Relaxed structures from a DFT study of the reaction Cl* + H* → HCl(g) (recombinative desorption) at the two atoms of one dimer (Si-Cl and Si-H) on otherwise Cl-covered Si(001)-2×1

They can include metastable forms and reference structures, such as a clean host or a free molecule. Learned potentials proposed many of the starting structures, and made any amorphous part.

A slab (Cl15H33Si112), relaxed in r2SCAN+rVV10 with the first 64 atoms held:
160
Lattice="15.3748 0 0 0 15.3748 0 0 0 25" pbc="T T F"
H 1.922 0.789 6
H 5.766 0.789 6
H 9.609 0.789 6
H 13.453 0.789 6
H 1.922 3.055 6
H 5.766 3.055 6
H 9.609 3.055 6
H 13.453 3.055 6
H 1.922 4.633 6
H 5.766 4.633 6
H 9.609 4.633 6
H 13.453 4.633 6
H 1.922 6.899 6
H 5.766 6.899 6
H 9.609 6.899 6
H 13.453 6.899 6
H 1.922 8.476 6
H 5.766 8.476 6
H 9.609 8.476 6
H 13.453 8.476 6
H 1.922 10.742 6
H 5.766 10.742 6
H 9.609 10.742 6
H 13.453 10.742 6
H 1.922 12.32 6
H 5.766 12.32 6
H 9.609 12.32 6
H 13.453 12.32 6
H 1.922 14.586 6
H 5.766 14.586 6
H 9.609 14.586 6
H 13.453 14.586 6
Si 1.922 1.922 6.968
Si 5.766 1.922 6.968
Si 9.609 1.922 6.968
Si 13.453 1.922 6.968
Si 1.922 5.766 6.968
Si 5.766 5.766 6.968
Si 9.609 5.766 6.968
Si 13.453 5.766 6.968
Si 1.922 9.609 6.968
Si 5.766 9.609 6.968
Si 9.609 9.609 6.968
Si 13.453 9.609 6.968
Si 1.922 13.453 6.968
Si 5.766 13.453 6.968
Si 9.609 13.453 6.968
Si 13.453 13.453 6.968
Si 0 1.922 8.327
Si 3.844 1.922 8.327
Si 7.687 1.922 8.327
Si 11.531 1.922 8.327
Si 0 5.766 8.327
Si 3.844 5.766 8.327
Si 7.687 5.766 8.327
Si 11.531 5.766 8.327
Si 0 9.609 8.327
Si 3.844 9.609 8.327
Si 7.687 9.609 8.327
Si 11.531 9.609 8.327
Si 0 13.453 8.327
Si 3.844 13.453 8.327
Si 7.687 13.453 8.327
Si 11.531 13.453 8.327
Si 3.875 0 9.684
Si 7.659 0 9.686
Si 11.562 0 9.684
Si 15.344 0 9.684
Si 3.875 3.844 9.684
Si 7.656 3.843 9.684
Si 11.561 3.843 9.683
Si 15.343 3.844 9.685
Si 3.875 7.687 9.684
Si 7.656 7.687 9.683
Si 11.561 7.687 9.683
Si 15.344 7.688 9.684
Si 3.875 11.531 9.685
Si 7.656 11.531 9.684
Si 11.561 11.532 9.683
Si 15.343 11.531 9.685
Si 1.923 0 10.963
Si 9.612 0 10.968
Si 1.923 3.844 10.963
Si 9.609 3.842 10.963
Si 1.922 7.688 10.963
Si 9.608 7.687 10.962
Si 1.922 11.532 10.964
Si 9.609 11.532 10.963
Si 5.766 0 11.119
Si 13.453 0 11.12
Si 5.766 3.846 11.121
Si 13.451 3.844 11.119
Si 5.766 7.687 11.119
Si 13.453 7.687 11.117
Si 5.766 11.529 11.122
Si 13.451 11.531 11.119
Si 1.923 1.922 12.285
Si 9.612 1.923 12.29
Si 1.923 5.766 12.286
Si 9.611 5.764 12.281
Si 1.923 9.609 12.285
Si 9.611 9.611 12.281
Si 1.923 13.453 12.286
Si 9.612 13.451 12.289
Si 5.766 1.922 12.516
Si 13.453 1.922 12.517
Si 5.768 5.769 12.52
Si 13.447 5.766 12.515
Si 5.768 9.606 12.52
Si 13.447 9.608 12.515
Si 5.766 13.453 12.516
Si 13.452 13.453 12.517
Si 0.093 1.921 13.766
Si 3.751 1.922 13.767
Si 7.781 1.922 13.768
Si 11.441 1.924 13.774
Si 0.09 5.763 13.76
Si 3.75 5.768 13.771
Si 7.787 5.769 13.767
Si 11.432 5.778 13.767
Si 0.09 9.611 13.76
Si 3.75 9.607 13.77
Si 7.787 9.606 13.767
Si 11.431 9.597 13.767
Si 0.093 13.453 13.766
Si 3.752 13.453 13.768
Si 7.781 13.453 13.768
Si 11.441 13.451 13.774
Si 0.713 0 14.98
Si 3.132 0 14.981
Si 8.399 0 14.981
Si 10.819 0 14.984
Si 0.712 3.844 14.978
Si 3.131 3.844 14.98
Si 8.401 3.845 14.979
Si 10.82 3.854 14.976
Si 0.7 7.687 14.971
Si 3.12 7.687 14.986
Si 8.417 7.687 14.987
Si 10.829 7.687 15.007
Si 0.712 11.53 14.978
Si 3.131 11.531 14.98
Si 8.401 11.53 14.978
Si 10.82 11.521 14.976
H 11.345 7.688 16.403
Cl 0.008 0 16.914
Cl 3.834 0.002 16.916
Cl 7.695 -0.001 16.916
Cl 11.518 0 16.921
Cl 0.008 3.844 16.913
Cl 3.833 3.843 16.916
Cl 7.698 3.844 16.915
Cl 11.519 3.9 16.915
Cl 3.81 7.688 16.926
Cl 7.664 7.687 16.908
Cl 15.327 7.687 16.893
Cl 0.009 11.53 16.914
Cl 3.832 11.532 16.916
Cl 7.698 11.529 16.914
Cl 11.52 11.476 16.915

A slab (Cl14H32Si112), relaxed in r2SCAN+rVV10 with the first 64 atoms held:
158
Lattice="15.3748 0 0 0 15.3748 0 0 0 25" pbc="T T F"
H 1.922 0.789 6
H 5.766 0.789 6
H 9.609 0.789 6
H 13.453 0.789 6
H 1.922 3.055 6
H 5.766 3.055 6
H 9.609 3.055 6
H 13.453 3.055 6
H 1.922 4.633 6
H 5.766 4.633 6
H 9.609 4.633 6
H 13.453 4.633 6
H 1.922 6.899 6
H 5.766 6.899 6
H 9.609 6.899 6
H 13.453 6.899 6
H 1.922 8.476 6
H 5.766 8.476 6
H 9.609 8.476 6
H 13.453 8.476 6
H 1.922 10.742 6
H 5.766 10.742 6
H 9.609 10.742 6
H 13.453 10.742 6
H 1.922 12.32 6
H 5.766 12.32 6
H 9.609 12.32 6
H 13.453 12.32 6
H 1.922 14.586 6
H 5.766 14.586 6
H 9.609 14.586 6
H 13.453 14.586 6
Si 1.922 1.922 6.968
Si 5.766 1.922 6.968
Si 9.609 1.922 6.968
Si 13.453 1.922 6.968
Si 1.922 5.766 6.968
Si 5.766 5.766 6.968
Si 9.609 5.766 6.968
Si 13.453 5.766 6.968
Si 1.922 9.609 6.968
Si 5.766 9.609 6.968
Si 9.609 9.609 6.968
Si 13.453 9.609 6.968
Si 1.922 13.453 6.968
Si 5.766 13.453 6.968
Si 9.609 13.453 6.968
Si 13.453 13.453 6.968
Si 0 1.922 8.327
Si 3.844 1.922 8.327
Si 7.687 1.922 8.327
Si 11.531 1.922 8.327
Si 0 5.766 8.327
Si 3.844 5.766 8.327
Si 7.687 5.766 8.327
Si 11.531 5.766 8.327
Si 0 9.609 8.327
Si 3.844 9.609 8.327
Si 7.687 9.609 8.327
Si 11.531 9.609 8.327
Si 0 13.453 8.327
Si 3.844 13.453 8.327
Si 7.687 13.453 8.327
Si 11.531 13.453 8.327
Si 3.877 0 9.686
Si 7.661 0 9.686
Si 11.561 0 9.686
Si 15.346 0 9.683
Si 3.872 3.844 9.685
Si 7.65 3.841 9.677
Si 11.563 3.842 9.681
Si 15.338 3.846 9.688
Si 3.875 7.687 9.685
Si 7.667 7.687 9.687
Si 11.567 7.687 9.685
Si 15.343 7.687 9.685
Si 3.872 11.531 9.685
Si 7.65 11.534 9.677
Si 11.563 11.532 9.681
Si 15.338 11.529 9.688
Si 9.603 3.83 10.945
Si 9.603 11.545 10.945
Si 1.923 0 10.964
Si 9.611 0 10.971
Si 1.919 3.844 10.964
Si 1.922 7.687 10.963
Si 9.619 7.687 10.973
Si 1.919 11.53 10.964
Si 5.77 0 11.122
Si 13.455 0 11.117
Si 5.766 3.842 11.12
Si 13.446 3.851 11.129
Si 5.773 7.687 11.115
Si 13.456 7.687 11.126
Si 5.766 11.532 11.119
Si 13.446 11.523 11.129
Si 1.923 1.922 12.286
Si 9.613 1.924 12.288
Si 9.641 5.743 12.274
Si 1.921 5.766 12.286
Si 1.921 9.609 12.287
Si 9.641 9.631 12.274
Si 1.923 13.453 12.286
Si 9.613 13.45 12.288
Si 5.77 1.923 12.521
Si 13.455 1.921 12.514
Si 5.766 5.769 12.515
Si 13.435 5.773 12.535
Si 5.766 9.606 12.515
Si 13.435 9.602 12.535
Si 5.77 13.452 12.521
Si 13.455 13.453 12.514
Si 0.094 1.922 13.767
Si 3.753 1.921 13.767
Si 7.787 1.924 13.774
Si 11.445 1.926 13.769
Si 7.788 5.727 13.762
Si 0.09 5.767 13.767
Si 3.751 5.766 13.768
Si 11.419 5.825 13.802
Si 0.09 9.607 13.767
Si 3.751 9.609 13.768
Si 7.788 9.648 13.761
Si 11.42 9.55 13.802
Si 11.445 13.449 13.769
Si 0.094 13.452 13.767
Si 3.753 13.454 13.767
Si 7.786 13.451 13.774
Si 8.775 7.687 14.543
Si 0.713 0 14.981
Si 3.133 0 14.981
Si 8.408 0 14.982
Si 10.827 0 14.978
Si 0.713 3.845 14.979
Si 3.132 3.842 14.979
Si 8.44 3.834 14.992
Si 10.857 3.862 14.977
Si 0.71 7.687 14.982
Si 3.132 7.687 14.982
Si 0.713 11.529 14.98
Si 3.132 11.532 14.979
Si 8.44 11.541 14.992
Si 10.857 11.514 14.977
Si 10.975 7.688 15.218
Cl 0.012 -0.001 16.916
Cl 3.838 0 16.915
Cl 7.707 0 16.919
Cl 11.529 0.001 16.914
Cl 0.019 3.842 16.918
Cl 3.838 3.842 16.914
Cl 7.723 3.889 16.923
Cl 11.548 3.867 16.919
Cl 3.858 7.688 16.912
Cl 15.364 7.687 16.912
Cl 0.019 11.532 16.918
Cl 3.838 11.533 16.914
Cl 7.724 11.485 16.923
Cl 11.548 11.509 16.919

A slab (Cl14H32Si112), relaxed in r2SCAN+rVV10 with the first 64 atoms held:
158
Lattice="15.3748 0 0 0 15.3748 0 0 0 25" pbc="T T F"
H 1.922 0.789 6
H 5.766 0.789 6
H 9.609 0.789 6
H 13.453 0.789 6
H 1.922 3.055 6
H 5.766 3.055 6
H 9.609 3.055 6
H 13.453 3.055 6
H 1.922 4.633 6
H 5.766 4.633 6
H 9.609 4.633 6
H 13.453 4.633 6
H 1.922 6.899 6
H 5.766 6.899 6
H 9.609 6.899 6
H 13.453 6.899 6
H 1.922 8.476 6
H 5.766 8.476 6
H 9.609 8.476 6
H 13.453 8.476 6
H 1.922 10.742 6
H 5.766 10.742 6
H 9.609 10.742 6
H 13.453 10.742 6
H 1.922 12.32 6
H 5.766 12.32 6
H 9.609 12.32 6
H 13.453 12.32 6
H 1.922 14.586 6
H 5.766 14.586 6
H 9.609 14.586 6
H 13.453 14.586 6
Si 1.922 1.922 6.968
Si 5.766 1.922 6.968
Si 9.609 1.922 6.968
Si 13.453 1.922 6.968
Si 1.922 5.766 6.968
Si 5.766 5.766 6.968
Si 9.609 5.766 6.968
Si 13.453 5.766 6.968
Si 1.922 9.609 6.968
Si 5.766 9.609 6.968
Si 9.609 9.609 6.968
Si 13.453 9.609 6.968
Si 1.922 13.453 6.968
Si 5.766 13.453 6.968
Si 9.609 13.453 6.968
Si 13.453 13.453 6.968
Si 0 1.922 8.327
Si 3.844 1.922 8.327
Si 7.687 1.922 8.327
Si 11.531 1.922 8.327
Si 0 5.766 8.327
Si 3.844 5.766 8.327
Si 7.687 5.766 8.327
Si 11.531 5.766 8.327
Si 0 9.609 8.327
Si 3.844 9.609 8.327
Si 7.687 9.609 8.327
Si 11.531 9.609 8.327
Si 0 13.453 8.327
Si 3.844 13.453 8.327
Si 7.687 13.453 8.327
Si 11.531 13.453 8.327
Si 3.877 0 9.686
Si 7.661 0 9.686
Si 11.562 0 9.685
Si 15.346 0 9.683
Si 3.872 3.844 9.685
Si 7.651 3.84 9.676
Si 11.563 3.843 9.682
Si 15.337 3.846 9.688
Si 3.875 7.687 9.684
Si 7.668 7.687 9.686
Si 11.566 7.687 9.687
Si 15.341 7.687 9.685
Si 3.872 11.531 9.685
Si 7.651 11.534 9.676
Si 11.563 11.532 9.682
Si 15.337 11.529 9.688
Si 9.603 3.831 10.945
Si 9.603 11.544 10.945
Si 1.923 0 10.963
Si 9.611 0 10.971
Si 1.919 3.843 10.963
Si 1.921 7.687 10.962
Si 9.618 7.687 10.976
Si 1.919 11.531 10.963
Si 5.771 0 11.122
Si 13.455 0 11.117
Si 5.767 3.841 11.117
Si 13.446 3.853 11.131
Si 5.773 7.687 11.114
Si 13.455 7.687 11.128
Si 5.767 11.534 11.117
Si 13.446 11.522 11.131
Si 1.923 1.922 12.286
Si 9.613 1.925 12.288
Si 9.64 5.744 12.276
Si 1.92 5.766 12.284
Si 1.92 9.609 12.284
Si 9.639 9.631 12.277
Si 9.613 13.45 12.288
Si 1.923 13.453 12.286
Si 5.771 1.923 12.52
Si 13.455 1.922 12.515
Si 5.768 5.767 12.511
Si 13.435 5.775 12.54
Si 5.768 9.608 12.51
Si 13.435 9.6 12.54
Si 5.77 13.452 12.52
Si 13.455 13.453 12.514
Si 0.095 1.922 13.767
Si 3.753 1.921 13.766
Si 7.787 1.924 13.774
Si 11.445 1.926 13.769
Si 7.784 5.724 13.763
Si 0.093 5.77 13.77
Si 3.753 5.763 13.76
Si 11.417 5.825 13.805
Si 11.418 9.549 13.806
Si 0.093 9.605 13.77
Si 3.752 9.612 13.76
Si 7.784 9.651 13.763
Si 11.445 13.449 13.769
Si 0.094 13.452 13.767
Si 3.753 13.453 13.766
Si 7.787 13.451 13.774
Si 8.761 7.687 14.546
Si 0.714 0 14.98
Si 3.133 0 14.98
Si 8.408 0 14.982
Si 10.827 0 14.978
Si 0.715 3.845 14.979
Si 3.134 3.843 14.978
Si 8.44 3.831 14.994
Si 10.856 3.861 14.978
Si 0.728 7.687 14.986
Si 3.149 7.687 14.974
Si 0.715 11.529 14.979
Si 3.134 11.531 14.978
Si 8.44 11.543 14.994
Si 10.857 11.514 14.978
Si 10.96 7.688 15.218
Cl 0.013 -0.001 16.916
Cl 3.838 0 16.915
Cl 7.705 -0.001 16.918
Cl 11.528 0.001 16.914
Cl 0.021 3.84 16.918
Cl 3.841 3.847 16.912
Cl 7.727 3.879 16.927
Cl 11.547 3.864 16.92
Cl 0.012 7.687 16.918
Cl 3.92 7.688 16.887
Cl 0.021 11.533 16.918
Cl 3.841 11.529 16.912
Cl 7.727 11.494 16.927
Cl 11.547 11.512 16.92

A slab (Cl14H32Si112), relaxed in r2SCAN+rVV10 with the first 64 atoms held:
158
Lattice="15.3748 0 0 0 15.3748 0 0 0 25" pbc="T T F"
H 1.922 0.789 6
H 5.766 0.789 6
H 9.609 0.789 6
H 13.453 0.789 6
H 1.922 3.055 6
H 5.766 3.055 6
H 9.609 3.055 6
H 13.453 3.055 6
H 1.922 4.633 6
H 5.766 4.633 6
H 9.609 4.633 6
H 13.453 4.633 6
H 1.922 6.899 6
H 5.766 6.899 6
H 9.609 6.899 6
H 13.453 6.899 6
H 1.922 8.476 6
H 5.766 8.476 6
H 9.609 8.476 6
H 13.453 8.476 6
H 1.922 10.742 6
H 5.766 10.742 6
H 9.609 10.742 6
H 13.453 10.742 6
H 1.922 12.32 6
H 5.766 12.32 6
H 9.609 12.32 6
H 13.453 12.32 6
H 1.922 14.586 6
H 5.766 14.586 6
H 9.609 14.586 6
H 13.453 14.586 6
Si 1.922 1.922 6.968
Si 5.766 1.922 6.968
Si 9.609 1.922 6.968
Si 13.453 1.922 6.968
Si 1.922 5.766 6.968
Si 5.766 5.766 6.968
Si 9.609 5.766 6.968
Si 13.453 5.766 6.968
Si 1.922 9.609 6.968
Si 5.766 9.609 6.968
Si 9.609 9.609 6.968
Si 13.453 9.609 6.968
Si 1.922 13.453 6.968
Si 5.766 13.453 6.968
Si 9.609 13.453 6.968
Si 13.453 13.453 6.968
Si 0 1.922 8.327
Si 3.844 1.922 8.327
Si 7.687 1.922 8.327
Si 11.531 1.922 8.327
Si 0 5.766 8.327
Si 3.844 5.766 8.327
Si 7.687 5.766 8.327
Si 11.531 5.766 8.327
Si 0 9.609 8.327
Si 3.844 9.609 8.327
Si 7.687 9.609 8.327
Si 11.531 9.609 8.327
Si 0 13.453 8.327
Si 3.844 13.453 8.327
Si 7.687 13.453 8.327
Si 11.531 13.453 8.327
Si 3.873 0 9.683
Si 7.657 0 9.686
Si 11.558 0 9.686
Si 15.341 0 9.686
Si 3.88 3.845 9.688
Si 7.656 3.842 9.681
Si 11.568 3.841 9.677
Si 15.346 3.844 9.685
Si 3.876 7.687 9.685
Si 7.652 7.687 9.685
Si 11.551 7.687 9.687
Si 15.343 7.687 9.685
Si 3.88 11.529 9.688
Si 7.656 11.533 9.681
Si 11.569 11.534 9.677
Si 15.346 11.531 9.685
Si 9.616 3.83 10.944
Si 9.616 11.545 10.944
Si 1.921 0 10.964
Si 9.607 0 10.972
Si 1.925 3.844 10.964
Si 1.922 7.687 10.964
Si 9.6 7.687 10.974
Si 1.925 11.531 10.964
Si 5.763 0 11.117
Si 13.448 0 11.122
Si 13.452 3.843 11.12
Si 5.772 3.851 11.128
Si 5.763 7.687 11.126
Si 13.445 7.687 11.116
Si 5.772 11.524 11.128
Si 13.452 11.532 11.12
Si 1.921 1.922 12.286
Si 9.605 1.925 12.288
Si 9.577 5.743 12.274
Si 1.923 5.766 12.287
Si 1.923 9.609 12.287
Si 9.577 9.632 12.274
Si 9.605 13.449 12.288
Si 1.921 13.453 12.286
Si 5.763 1.921 12.514
Si 13.448 1.923 12.521
Si 5.783 5.773 12.534
Si 13.452 5.769 12.516
Si 5.784 9.602 12.534
Si 13.452 9.606 12.516
Si 5.763 13.453 12.514
Si 13.448 13.451 12.521
Si 0.091 1.921 13.766
Si 3.75 1.922 13.767
Si 7.774 1.926 13.768
Si 11.432 1.925 13.775
Si 11.431 5.726 13.762
Si 0.093 5.766 13.769
Si 3.755 5.767 13.767
Si 7.798 5.824 13.802
Si 0.093 9.608 13.769
Si 3.755 9.608 13.766
Si 7.798 9.551 13.802
Si 11.43 9.649 13.762
Si 7.774 13.449 13.768
Si 0.091 13.453 13.766
Si 3.75 13.453 13.767
Si 11.432 13.45 13.775
Si 10.443 7.687 14.542
Si 0.711 0 14.981
Si 3.13 0 14.981
Si 8.391 0 14.977
Si 10.81 0 14.982
Si 0.711 3.842 14.979
Si 3.13 3.846 14.98
Si 10.778 3.833 14.994
Si 8.361 3.861 14.977
Si 0.714 7.687 14.983
Si 3.136 7.688 14.982
Si 0.711 11.532 14.979
Si 3.13 11.529 14.98
Si 8.361 11.514 14.977
Si 10.778 11.541 14.994
Si 8.244 7.687 15.216
Cl 0.006 0 16.915
Cl 3.831 0.001 16.916
Cl 7.689 -0.001 16.913
Cl 11.512 0 16.918
Cl 0.004 3.84 16.914
Cl 3.824 3.843 16.919
Cl 7.67 3.864 16.919
Cl 11.493 3.89 16.926
Cl 3.859 7.688 16.911
Cl 15.366 7.687 16.914
Cl 0.005 11.533 16.914
Cl 3.824 11.533 16.919
Cl 7.67 11.509 16.919
Cl 11.493 11.486 16.925
